Relaxed structures: Fd-3m MgAl2O4(110) on R3c BiFeO3(11-20)

1 cell of MgAl2O4(110) on 1 of BiFeO3(11-20), with [1-10] along [1-10-1]; the film is strained by −1.8% and −2.5% in the plane and +1.5% along its normal. The learned potential PET-MAD placed the film on the substrate, for up to three pairs of terminations. DFT then relaxed up to 6 Å on each side of the interface, with the rest of the substrate held and the rest of the film rigid, and the same atoms of each slab alone.

The interface (28 Al, 14 Bi, 14 Fe, 14 Mg and 98 O atoms), relaxed in r2SCAN+rVV10:
168
Lattice="5.5861 0 0 0.056 7.88 0 0 0 53.76" pbc="T T F"
O 1.522 2.334 7.008
O 3.666 6.381 7.166
O 0.535 4.787 7.482
Bi 2.455 4.112 7.854
Fe 5.257 6.23 8.068
Bi 2.62 0.006 8.297
O 0.269 0.144 8.288
Fe 0.297 2.053 8.294
O 4.515 2.692 9.333
O 2.014 6.145 9.431
O 1.663 2.656 9.657
O 4.798 6.052 9.896
O 3.372 0.372 10.534
Fe 3.112 2.246 10.885
Bi 0.065 3.957 10.912
Fe 3.115 6.069 10.939
Bi 0.062 7.845 10.951
O 3.373 4.194 11.302
O 4.91 2.113 12.033
O 1.757 6.564 12.234
O 4.549 6.59 12.416
O 2.11 2.106 12.562
O 0.609 4.245 13.303
Bi 2.832 0.027 13.687
Fe 0.333 2.194 13.687
Bi 2.86 3.967 13.687
Fe 0.361 6.134 13.687
O 0.581 0.304 14.071
O 2.138 6.046 14.811
O 4.521 2.65 14.958
O 1.728 2.65 15.195
O 4.931 6.046 15.341
O 3.374 0.304 16.082
Bi 0.039 0.027 16.466
Fe 3.126 2.194 16.466
Bi 0.067 3.967 16.466
Fe 3.154 6.134 16.466
O 3.402 4.245 16.85
O 4.903 2.106 17.59
O 1.756 6.59 17.737
O 4.549 6.59 17.974
O 2.11 2.106 18.121
O 0.609 4.245 18.861
Bi 2.832 0.027 19.245
Fe 0.333 2.194 19.245
Bi 2.86 3.967 19.245
Fe 0.361 6.134 19.245
O 0.581 0.304 19.629
O 2.138 6.046 20.369
O 4.549 2.606 20.531
O 1.741 2.652 20.69
O 4.926 6.051 20.874
O 3.343 0.286 21.647
Bi 5.512 0.024 21.992
Fe 3.096 2.196 22.019
Bi 0.073 3.907 21.985
Fe 3.116 6.138 22.05
O 3.475 4.233 22.301
O 4.789 2.094 23.163
O 1.853 2.496 23.419
O 1.752 5.936 23.38
O 4.498 6.564 23.47
Bi 2.699 4.182 24.549
Fe 0.31 6.29 24.645
Fe 0.39 2.047 24.698
O 0.746 0.213 24.854
O 0.469 4.249 24.859
Bi 2.817 0.337 25.77
O 2.008 2.355 26.051
O 4.845 2.41 26.221
O 5.313 6.005 26.5
O 2.531 6.051 26.455
Al 5.38 4.095 26.552
O 1.323 0.144 27.735
Mg 5.392 1.278 27.728
Mg 2.578 3.106 27.741
O 3.849 0.134 27.807
Al 3.937 6.138 27.784
Al 1.188 6.175 27.763
O 1.026 4.244 27.852
O 4.081 4.28 27.851
O 5.374 6.059 29.048
O 2.571 6.251 29.049
Al 2.539 0.245 29.191
Al 5.357 4.194 29.281
O 2.555 2.113 29.381
O 5.349 2.304 29.385
O 1.295 0.325 30.657
O 3.782 0.321 30.665
Al 1.156 2.201 30.665
Al 3.95 2.197 30.664
O 1.019 4.092 30.685
O 4.106 4.094 30.683
Mg 2.564 5.207 30.662
Mg 5.386 7.103 30.662
O 2.55 2.109 31.949
O 5.345 2.304 31.951
Al 2.537 0.236 32.116
Al 5.358 4.176 32.116
O 5.372 6.049 32.282
O 2.579 6.243 32.281
O 1.289 0.15 33.561
O 3.783 0.147 33.561
Mg 5.331 1.256 33.562
Mg 2.562 3.155 33.561
O 1.02 4.265 33.562
O 4.112 4.265 33.563
Al 1.183 6.147 33.562
Al 3.975 6.146 33.561
O 5.371 6.049 34.841
O 2.58 6.244 34.843
Al 2.537 0.236 35.007
Al 5.358 4.176 35.007
O 2.55 2.109 35.174
O 5.344 2.303 35.172
O 1.291 0.325 36.454
O 3.785 0.325 36.453
Al 1.154 2.206 36.453
Al 3.948 2.207 36.453
O 1.017 4.087 36.453
O 4.11 4.09 36.452
Mg 2.566 5.196 36.453
Mg 5.383 7.095 36.453
O 2.55 2.109 37.732
O 5.345 2.304 37.734
Al 2.537 0.236 37.899
Al 5.358 4.176 37.899
O 5.372 6.049 38.065
O 2.579 6.243 38.064
O 1.289 0.15 39.344
O 3.783 0.147 39.345
Mg 5.331 1.256 39.345
Mg 2.562 3.155 39.344
O 1.02 4.265 39.345
O 4.112 4.265 39.346
Al 1.183 6.147 39.345
Al 3.975 6.146 39.344
O 5.371 6.049 40.624
O 2.58 6.244 40.626
Al 2.537 0.236 40.791
Al 5.358 4.176 40.791
O 2.55 2.109 40.957
O 5.344 2.303 40.956
O 1.311 0.329 42.23
O 3.766 0.329 42.229
Al 1.153 2.19 42.242
Al 3.948 2.189 42.242
O 1.027 4.083 42.207
O 4.098 4.085 42.207
Mg 5.385 7.17 42.177
Mg 2.565 5.218 42.256
O 2.548 2.136 43.52
O 5.344 2.315 43.559
Al 5.356 4.157 43.575
O 5.377 6.014 43.703
Al 2.535 0.286 43.768
O 2.584 6.235 43.932
O 1.226 0.135 45.046
O 3.844 0.147 45.043
Al 1.075 6.264 44.978
Al 4.093 6.276 44.977
Mg 2.58 3.111 45.139
O 1.119 4.345 45.071
O 4.032 4.358 45.058
Mg 5.337 1.283 45.397
Al 5.363 4.213 46.273
O 5.372 6.014 46.336
O 5.323 2.62 46.795

The strained slab of Fd-3m MgAl2O4(110) alone (28 Al, 14 Mg and 56 O atoms), relaxed in r2SCAN+rVV10:
98
Lattice="5.5861 0 0 0.056 7.88 0 0 0 33.6" pbc="T T F"
O 0.541 5.712 6.553
O 5.39 2.385 6.793
Al 5.44 4.177 6.91
O 3.89 4.132 7.804
Mg 2.27 5.353 7.83
Mg 5.389 7.083 7.782
O 3.82 0.363 8.004
O 1.188 0.359 8.146
Al 4.001 2.14 8.062
Al 0.984 2.09 8.219
O 1.024 3.949 8.275
O 2.542 2.136 9.186
Al 2.541 0.2 9.345
O 5.202 2.359 9.424
Al 5.353 4.204 9.611
O 5.334 6.048 9.585
O 2.54 6.223 9.578
O 1.274 0.177 10.91
O 3.728 0.156 10.885
Mg 2.537 3.15 10.864
O 4.063 4.294 10.922
Al 1.152 6.194 10.894
Al 3.929 6.176 10.882
Mg 5.286 1.206 10.962
O 1.002 4.283 10.971
O 5.334 6.076 12.186
O 2.543 6.27 12.185
Al 2.499 0.263 12.351
Al 5.321 4.203 12.351
O 2.514 2.136 12.516
O 5.307 2.33 12.518
O 3.748 0.349 13.796
O 1.254 0.352 13.797
Al 1.117 2.233 13.797
Al 3.91 2.232 13.797
O 0.98 4.114 13.798
O 4.072 4.114 13.797
Mg 2.53 5.224 13.797
Mg 5.347 7.123 13.797
O 2.513 2.136 15.078
O 5.308 2.33 15.076
Al 2.5 0.263 15.243
Al 5.32 4.203 15.243
O 5.335 6.076 15.408
O 2.542 6.27 15.409
O 1.251 0.174 16.689
O 3.745 0.174 16.69
Mg 5.295 1.284 16.688
Mg 2.526 3.183 16.689
O 0.983 4.289 16.688
O 4.075 4.292 16.689
Al 1.145 6.172 16.689
Al 3.939 6.173 16.688
O 5.334 6.076 17.97
O 2.543 6.27 17.968
Al 2.499 0.263 18.134
Al 5.321 4.203 18.135
O 2.514 2.136 18.299
O 5.307 2.33 18.301
O 3.748 0.349 19.579
O 1.254 0.352 19.58
Al 1.117 2.233 19.58
Al 3.91 2.232 19.581
O 0.98 4.114 19.581
O 4.072 4.114 19.58
Mg 2.53 5.224 19.58
Mg 5.347 7.123 19.581
O 2.513 2.136 20.861
O 5.308 2.33 20.86
Al 2.5 0.263 21.026
Al 5.32 4.203 21.026
O 5.335 6.076 21.191
O 2.542 6.27 21.192
Mg 5.293 1.209 22.412
O 0.994 4.294 22.442
O 4.066 4.297 22.442
O 1.27 0.17 22.464
O 3.725 0.17 22.465
Mg 2.527 3.161 22.492
Al 1.144 6.19 22.478
Al 3.939 6.189 22.477
Al 5.322 4.222 23.811
O 5.334 6.064 23.795
O 2.544 6.243 23.756
O 5.301 2.365 23.939
Al 2.502 0.213 24.003
O 2.509 2.144 24.168
Al 0.999 2.104 25.213
Al 4.018 2.115 25.213
O 1.192 0.352 25.279
O 3.811 0.364 25.282
O 1.061 4.021 25.294
O 3.973 4.035 25.306
Mg 2.512 5.268 25.375
Mg 5.342 7.096 25.633
Al 5.316 4.166 26.509
O 5.307 2.365 26.571
O 5.356 5.759 27.031

The interface (28 Al, 14 Bi, 14 Fe, 14 Mg and 98 O atoms), relaxed in r2SCAN+rVV10:
168
Lattice="5.5861 0 0 0.056 7.88 0 0 0 53.76" pbc="T T F"
O 1.236 6.651 6.909
O 1.953 2.045 7.265
Bi 2.511 0.028 7.909
O 0.556 4.12 7.912
Bi 2.807 3.88 8.163
Fe 0.474 5.918 8.401
Fe 0.45 2.299 8.525
O 0.591 0.458 8.836
O 2.131 5.901 9.408
O 4.46 2.699 9.505
O 1.821 2.822 9.832
O 4.902 6.094 9.846
O 3.373 0.312 10.67
Fe 3.163 2.195 11.032
Fe 3.128 6.19 10.993
Bi 0.006 0.077 11.051
Bi 5.613 4.102 11.132
O 3.432 4.306 11.449
O 4.884 2.174 12.154
O 1.757 6.551 12.316
O 4.549 6.59 12.516
O 2.11 2.106 12.663
O 0.609 4.245 13.403
Bi 2.832 0.027 13.787
Fe 0.333 2.194 13.787
Bi 2.86 3.967 13.787
Fe 0.361 6.134 13.787
O 0.581 0.304 14.171
O 2.138 6.046 14.911
O 4.521 2.65 15.058
O 1.728 2.65 15.295
O 4.931 6.046 15.442
O 3.374 0.304 16.182
Bi 0.039 0.027 16.566
Fe 3.126 2.194 16.566
Bi 0.067 3.967 16.566
Fe 3.154 6.134 16.566
O 3.402 4.245 16.95
O 4.903 2.106 17.69
O 1.756 6.59 17.837
O 4.549 6.59 18.074
O 2.11 2.106 18.221
O 0.609 4.245 18.961
Bi 2.832 0.027 19.345
Fe 0.333 2.194 19.345
Bi 2.86 3.967 19.345
Fe 0.361 6.134 19.345
O 0.581 0.304 19.729
O 2.138 6.046 20.469
O 4.54 2.631 20.627
O 1.734 2.659 20.813
O 4.927 6.003 20.97
O 3.34 0.286 21.74
Bi 5.613 3.996 22.037
Bi 5.5 0.028 22.135
Fe 3.104 6.154 22.144
Fe 3.058 2.199 22.157
O 3.452 4.224 22.412
O 4.749 2.06 23.264
O 1.701 5.901 23.41
O 4.522 6.546 23.541
O 1.908 2.419 23.652
Fe 0.33 2.096 24.727
Bi 2.68 4.28 24.654
Fe 0.336 6.32 24.819
O 0.705 0.285 24.942
O 0.453 4.155 24.963
Bi 2.787 0.165 25.866
O 2 6.049 26.139
O 4.83 5.971 26.366
O 2.475 2.348 26.559
O 5.257 2.382 26.576
Al 5.338 4.277 26.656
O 1.3 0.362 27.826
Mg 2.548 5.279 27.837
Mg 5.416 7.11 27.84
O 3.824 0.374 27.904
Al 1.133 2.213 27.859
Al 3.876 2.245 27.877
O 0.988 4.142 27.95
O 4.041 4.098 27.956
O 5.319 2.321 29.139
O 2.509 2.131 29.15
Al 2.508 0.261 29.289
Al 5.325 4.189 29.381
O 5.341 6.079 29.488
O 2.551 6.272 29.478
O 1.256 0.179 30.755
O 3.744 0.181 30.764
Mg 5.297 1.282 30.759
Mg 2.53 3.176 30.761
O 0.991 4.288 30.784
O 4.077 4.29 30.782
Al 1.15 6.182 30.765
Al 3.944 6.185 30.764
O 5.337 6.079 32.05
O 2.546 6.273 32.048
Al 2.503 0.267 32.215
Al 5.324 4.207 32.215
O 2.517 2.14 32.38
O 5.31 2.333 32.381
O 1.257 0.356 33.66
O 3.751 0.353 33.66
Al 1.121 2.237 33.66
Al 3.913 2.236 33.661
O 0.984 4.118 33.662
O 4.075 4.118 33.661
Mg 2.533 5.227 33.66
Mg 5.351 7.126 33.661
O 2.516 2.139 34.942
O 5.311 2.333 34.94
Al 2.503 0.267 35.106
Al 5.324 4.207 35.106
O 5.338 6.08 35.271
O 2.545 6.274 35.273
O 1.254 0.178 36.552
O 3.749 0.178 36.553
Mg 5.298 1.287 36.552
Mg 2.53 3.186 36.552
O 0.986 4.293 36.551
O 4.078 4.296 36.552
Al 1.148 6.176 36.552
Al 3.942 6.177 36.552
O 5.337 6.079 37.833
O 2.546 6.273 37.831
Al 2.503 0.267 37.998
Al 5.324 4.207 37.998
O 2.517 2.14 38.163
O 5.31 2.333 38.164
O 1.257 0.356 39.444
O 3.751 0.353 39.443
Al 1.121 2.237 39.443
Al 3.913 2.236 39.444
O 0.984 4.118 39.445
O 4.075 4.118 39.444
Mg 2.533 5.227 39.443
Mg 5.351 7.126 39.444
O 2.516 2.139 40.725
O 5.311 2.333 40.723
Al 2.503 0.267 40.89
Al 5.324 4.207 40.889
O 5.338 6.08 41.054
O 2.545 6.274 41.056
O 1.274 0.174 42.328
O 3.729 0.174 42.329
Mg 5.297 1.212 42.276
O 0.998 4.298 42.306
O 4.069 4.3 42.306
Al 1.147 6.194 42.341
Al 3.942 6.193 42.341
Mg 2.53 3.165 42.355
O 2.547 6.246 43.619
Al 5.326 4.226 43.674
O 5.338 6.067 43.658
O 5.304 2.369 43.802
Al 2.505 0.217 43.867
O 2.512 2.148 44.031
O 1.196 0.356 45.142
O 3.814 0.368 45.145
Al 1.002 2.107 45.076
Al 4.021 2.118 45.077
O 1.064 4.025 45.157
O 3.976 4.038 45.17
Mg 2.515 5.272 45.238
Mg 5.345 7.099 45.496
O 5.31 2.369 46.434
Al 5.319 4.169 46.372
O 5.359 5.763 46.894

The interface (28 Al, 14 Bi, 14 Fe, 14 Mg and 98 O atoms), relaxed in r2SCAN+rVV10:
168
Lattice="5.5861 0 0 0.056 7.88 0 0 0 53.76" pbc="T T F"
O 4.912 6.392 6.994
O 4.063 2.025 7.164
O 0.681 3.94 7.638
Bi 3.659 0.005 7.878
Bi 2.898 3.822 8.11
Fe 0.043 2.312 8.306
Fe 0.363 5.732 8.31
O 0.051 0.487 8.649
O 2.006 5.811 9.241
O 1.801 2.571 9.525
O 4.423 2.894 9.64
O 4.821 5.988 9.854
O 3.378 0.286 10.536
Fe 3.067 2.179 10.934
Fe 3.048 6.154 10.868
Bi 5.575 0.065 10.976
Bi 5.564 4.093 11.11
O 3.353 4.306 11.436
O 4.871 2.115 12.118
O 1.758 6.572 12.235
O 4.549 6.59 12.462
O 2.11 2.106 12.608
O 0.609 4.245 13.349
Bi 2.832 0.027 13.733
Fe 0.333 2.194 13.733
Bi 2.86 3.967 13.733
Fe 0.361 6.134 13.733
O 0.581 0.304 14.117
O 2.138 6.046 14.857
O 4.521 2.65 15.004
O 1.728 2.65 15.241
O 4.931 6.046 15.387
O 3.374 0.304 16.128
Bi 0.039 0.027 16.512
Fe 3.126 2.194 16.512
Bi 0.067 3.967 16.512
Fe 3.154 6.134 16.512
O 3.402 4.245 16.896
O 4.903 2.106 17.636
O 1.756 6.59 17.783
O 4.549 6.59 18.02
O 2.11 2.106 18.166
O 0.609 4.245 18.907
Bi 2.832 0.027 19.291
Fe 0.333 2.194 19.291
Bi 2.86 3.967 19.291
Fe 0.361 6.134 19.291
O 0.581 0.304 19.675
O 2.138 6.046 20.415
O 4.577 2.632 20.623
O 1.732 2.674 20.739
O 4.959 5.945 20.941
O 3.361 0.264 21.631
Bi 5.567 0.06 22.02
Bi 5.552 4.071 21.995
Fe 3.017 2.264 22.101
Fe 3.059 6.075 22.139
O 3.422 4.2 22.389
O 4.617 1.828 23.339
O 1.65 6.3 23.336
O 4.487 6.566 23.485
O 1.869 2.009 23.561
Bi 3.476 0.451 24.709
Fe 0.438 2.309 24.719
Fe 0.41 6.083 24.67
O 5.576 4.206 24.794
O 0.133 0.214 25.03
Bi 3.493 4.135 25.833
O 4.198 2.073 26.101
O 1.387 2 26.38
O 3.704 6.298 26.548
O 0.92 6.292 26.586
Al 0.804 0.327 26.684
Mg 3.583 1.334 27.816
Mg 0.816 3.159 27.829
O 4.861 4.275 27.763
Al 5.046 6.145 27.845
O 2.354 4.291 27.876
Al 2.298 6.154 27.866
O 2.101 0.126 27.975
O 5.144 0.19 27.966
O 3.672 6.035 29.136
O 0.853 6.228 29.135
Al 3.631 4.174 29.272
Al 0.817 0.221 29.384
O 0.826 2.118 29.48
O 3.619 2.31 29.465
O 4.877 4.092 30.737
Mg 3.665 7.087 30.746
O 2.068 0.324 30.78
O 5.152 0.326 30.78
Al 2.223 2.223 30.757
Al 5.016 2.217 30.755
O 2.391 4.1 30.753
Mg 0.842 5.195 30.757
O 0.828 2.117 32.041
O 3.623 2.311 32.04
Al 0.815 0.244 32.206
Al 3.635 4.184 32.206
O 3.65 6.057 32.371
O 0.857 6.251 32.373
O 2.06 0.155 33.653
O 5.152 0.155 33.652
Mg 3.61 1.265 33.651
Mg 0.841 3.164 33.652
O 2.39 4.274 33.652
O 4.884 4.27 33.651
Al 2.253 6.154 33.652
Al 5.046 6.153 33.652
O 3.649 6.057 34.933
O 0.858 6.251 34.931
Al 0.814 0.244 35.098
Al 3.636 4.184 35.098
O 0.828 2.117 35.263
O 3.622 2.311 35.264
O 2.063 0.33 36.543
O 5.155 0.333 36.544
Al 2.225 2.213 36.544
Al 5.019 2.214 36.543
O 2.387 4.095 36.544
O 4.881 4.095 36.545
Mg 0.845 5.205 36.543
Mg 3.662 7.104 36.544
O 0.828 2.117 37.825
O 3.623 2.311 37.823
Al 0.815 0.244 37.989
Al 3.635 4.184 37.989
O 3.65 6.057 38.154
O 0.857 6.251 38.156
O 2.06 0.155 39.436
O 5.152 0.155 39.435
Mg 3.61 1.265 39.435
Mg 0.841 3.164 39.435
O 2.39 4.274 39.435
O 4.884 4.27 39.434
Al 2.253 6.154 39.435
Al 5.046 6.153 39.435
O 3.649 6.057 40.716
O 0.858 6.251 40.714
Al 0.814 0.244 40.881
Al 3.636 4.184 40.881
O 0.828 2.117 41.046
O 3.622 2.311 41.047
O 2.074 0.335 42.297
O 5.146 0.338 42.297
Al 2.224 2.231 42.333
Al 5.019 2.23 42.332
O 2.406 4.091 42.319
O 4.861 4.091 42.32
Mg 0.843 5.13 42.267
Mg 3.663 7.082 42.347
O 0.828 2.105 43.65
O 3.624 2.284 43.61
Al 0.816 0.263 43.666
O 0.851 6.286 43.794
Al 3.638 4.134 43.858
O 3.645 6.065 44.023
O 2.141 0.062 45.149
O 2.328 4.273 45.134
O 4.947 4.285 45.137
Al 2.135 6.025 45.068
Al 5.154 6.036 45.068
O 5.053 0.076 45.161
Mg 3.592 1.309 45.23
Mg 0.836 3.137 45.488
Al 0.81 0.207 46.364
O 0.857 6.286 46.426
O 0.85 1.8 46.886
